Relaxed structures from a DFT study of a neutral C atom on Si's site in clean Si(001)-2×1, with its top layer of Sb

They can include metastable forms and reference structures, such as a clean host or a free molecule. Learned potentials proposed many of the starting structures, and made any amorphous part.

A slab (CH32Sb16Si207), relaxed in r2SCAN+rVV10 with the first 64 atoms held:
256
Lattice="15.3748 0 0 0 15.3748 0 0 0 32.5" pbc="T T F"
H 1.133 1.922 6
H 2.711 1.922 6
H 4.977 1.922 6
H 6.554 1.922 6
H 8.82 1.922 6
H 10.398 1.922 6
H 12.664 1.922 6
H 14.242 1.922 6
H 1.133 5.766 6
H 2.711 5.766 6
H 4.977 5.766 6
H 6.554 5.766 6
H 8.82 5.766 6
H 10.398 5.766 6
H 12.664 5.766 6
H 14.242 5.766 6
H 1.133 9.609 6
H 2.711 9.609 6
H 4.977 9.609 6
H 6.554 9.609 6
H 8.82 9.609 6
H 10.398 9.609 6
H 12.664 9.609 6
H 14.242 9.609 6
H 1.133 13.453 6
H 2.711 13.453 6
H 4.977 13.453 6
H 6.554 13.453 6
H 8.82 13.453 6
H 10.398 13.453 6
H 12.664 13.453 6
H 14.242 13.453 6
Si 0 1.922 6.968
Si 3.844 1.922 6.968
Si 7.687 1.922 6.968
Si 11.531 1.922 6.968
Si 0 5.766 6.968
Si 3.844 5.766 6.968
Si 7.687 5.766 6.968
Si 11.531 5.766 6.968
Si 0 9.609 6.968
Si 3.844 9.609 6.968
Si 7.687 9.609 6.968
Si 11.531 9.609 6.968
Si 0 13.453 6.968
Si 3.844 13.453 6.968
Si 7.687 13.453 6.968
Si 11.531 13.453 6.968
Si 0 0 8.327
Si 3.844 0 8.327
Si 7.687 0 8.327
Si 11.531 0 8.327
Si 0 3.844 8.327
Si 3.844 3.844 8.327
Si 7.687 3.844 8.327
Si 11.531 3.844 8.327
Si 0 7.687 8.327
Si 3.844 7.687 8.327
Si 7.687 7.687 8.327
Si 11.531 7.687 8.327
Si 0 11.531 8.327
Si 3.844 11.531 8.327
Si 7.687 11.531 8.327
Si 11.531 11.531 8.327
Si 1.922 0 9.676
Si 5.768 0 9.683
Si 9.607 0 9.677
Si 13.453 0 9.682
Si 1.922 3.843 9.674
Si 13.453 3.843 9.68
Si 5.784 3.874 9.708
Si 9.591 3.874 9.702
Si 1.922 7.687 9.672
Si 5.763 7.687 9.682
Si 9.612 7.687 9.676
Si 13.453 7.687 9.678
Si 1.922 11.531 9.674
Si 5.784 11.501 9.708
Si 9.591 11.5 9.702
Si 13.453 11.532 9.68
Si 1.924 1.923 11.026
Si 5.769 1.931 11.033
Si 9.606 1.931 11.022
Si 13.451 1.923 11.037
Si 1.924 5.767 11.022
Si 13.452 5.766 11.032
Si 1.924 9.608 11.022
Si 13.452 9.609 11.032
Si 5.769 13.444 11.033
Si 9.606 13.444 11.022
Si 1.924 13.452 11.026
Si 13.451 13.452 11.037
Si 5.81 5.813 11.094
Si 9.564 5.814 11.084
Si 5.81 9.561 11.094
Si 9.564 9.561 11.084
Si 0.007 1.922 12.383
Si 3.841 1.925 12.382
Si 11.521 1.925 12.382
Si 7.694 1.968 12.381
Si 0.007 5.765 12.378
Si 3.842 5.772 12.375
Si 11.521 5.771 12.374
Si 0.007 9.609 12.378
Si 3.842 9.603 12.375
Si 11.521 9.604 12.374
Si 3.841 13.45 12.382
Si 7.694 13.407 12.381
Si 11.521 13.45 12.382
Si 0.007 13.453 12.383
Si 7.693 6.036 12.563
Si 7.694 9.338 12.563
Si 0.01 0 13.736
Si 3.836 0 13.733
Si 7.697 0 13.723
Si 11.518 0 13.733
Si 0.01 3.845 13.735
Si 3.842 3.85 13.733
Si 7.697 3.936 13.731
Si 11.513 3.85 13.733
Si 0.01 7.687 13.73
Si 3.932 7.687 13.725
C 7.694 7.687 13.717
Si 11.43 7.687 13.722
Si 7.697 11.439 13.731
Si 0.01 11.529 13.735
Si 3.842 11.525 13.733
Si 11.513 11.525 13.733
Si 6.046 7.687 14.864
Si 9.33 7.687 14.895
Si 1.924 0 15.108
Si 5.771 0 15.062
Si 9.603 0 15.104
Si 13.451 0 15.066
Si 1.927 3.846 15.105
Si 5.775 3.846 15.067
Si 9.599 3.846 15.107
Si 13.448 3.846 15.063
Si 1.969 7.687 15.091
Si 13.408 7.687 15.051
Si 1.927 11.529 15.105
Si 5.775 11.529 15.067
Si 9.599 11.529 15.107
Si 13.448 11.529 15.063
Si 5.823 5.816 16.333
Si 5.823 9.559 16.333
Si 5.772 1.921 16.409
Si 13.45 1.924 16.41
Si 9.547 5.817 16.387
Si 13.445 5.774 16.401
Si 9.547 9.558 16.387
Si 13.445 9.601 16.401
Si 5.772 13.454 16.409
Si 13.45 13.451 16.41
Si 1.925 1.924 16.469
Si 9.603 1.921 16.467
Si 1.93 5.774 16.459
Si 1.93 9.601 16.459
Si 1.925 13.451 16.469
Si 9.603 13.453 16.467
Si 3.913 5.802 17.737
Si 11.52 5.802 17.735
Si 3.913 9.573 17.737
Si 11.52 9.573 17.735
Si 3.881 1.923 17.79
Si 7.656 1.921 17.8
Si 11.555 1.924 17.789
Si 15.344 1.925 17.791
Si 7.655 5.764 17.787
Si 15.344 5.774 17.781
Si 7.655 9.611 17.787
Si 15.344 9.601 17.781
Si 3.881 13.452 17.79
Si 7.656 13.454 17.8
Si 11.555 13.451 17.789
Si 15.344 13.45 17.791
Si 3.892 0 19.148
Si 11.57 0 19.146
Si 15.333 0 19.144
Si 7.643 3.846 19.15
Si 3.912 3.87 19.11
Si 11.548 3.871 19.108
Si 15.333 3.853 19.137
Si 3.898 7.688 19.138
Si 7.644 7.687 19.143
Si 11.563 7.688 19.135
Si 15.333 7.687 19.145
Si 3.912 11.505 19.11
Si 7.643 11.528 19.15
Si 11.548 11.504 19.108
Si 15.333 11.522 19.137
Si 7.645 0 19.155
Si 1.925 0 20.409
Si 9.61 0 20.42
Si 9.608 3.849 20.413
Si 1.939 3.861 20.385
Si 1.928 7.687 20.405
Si 9.606 7.687 20.415
Si 1.939 11.513 20.385
Si 9.608 11.525 20.413
Si 5.766 0 20.596
Si 13.451 0 20.581
Si 5.765 3.85 20.588
Si 13.436 3.861 20.557
Si 5.769 7.688 20.59
Si 13.447 7.688 20.576
Si 5.764 11.526 20.588
Si 13.436 11.514 20.557
Si 1.933 1.936 21.714
Si 9.611 1.926 21.738
Si 1.928 5.767 21.73
Si 9.608 5.768 21.742
Si 1.927 9.607 21.73
Si 9.608 9.607 21.742
Si 1.933 13.439 21.714
Si 9.611 13.448 21.737
Si 5.764 1.926 21.982
Si 13.444 1.935 21.954
Si 5.767 5.768 21.986
Si 13.448 5.768 21.97
Si 5.767 9.608 21.986
Si 13.448 9.608 21.97
Si 5.765 13.449 21.982
Si 13.444 13.44 21.955
Si 0.11 1.94 23.163
Si 3.728 1.925 23.195
Si 7.8 1.927 23.2
Si 11.423 1.925 23.195
Si 0.11 5.765 23.185
Si 3.731 5.767 23.201
Si 7.8 5.766 23.207
Si 11.421 5.767 23.2
Si 0.11 9.611 23.185
Si 3.73 9.607 23.202
Si 7.8 9.609 23.207
Si 11.42 9.607 23.2
Si 0.111 13.436 23.164
Si 3.728 13.449 23.195
Si 7.801 13.448 23.2
Si 11.424 13.449 23.195
Sb 0.419 0.001 24.833
Sb 3.368 0 24.871
Sb 8.136 0 24.878
Sb 11.086 0 24.876
Sb 0.444 3.842 24.871
Sb 3.395 3.844 24.882
Sb 8.144 3.844 24.889
Sb 11.096 3.844 24.883
Sb 0.432 7.688 24.869
Sb 3.381 7.687 24.886
Sb 8.133 7.688 24.891
Sb 11.084 7.687 24.887
Sb 0.443 11.532 24.87
Sb 3.394 11.531 24.882
Sb 8.145 11.531 24.889
Sb 11.097 11.53 24.883
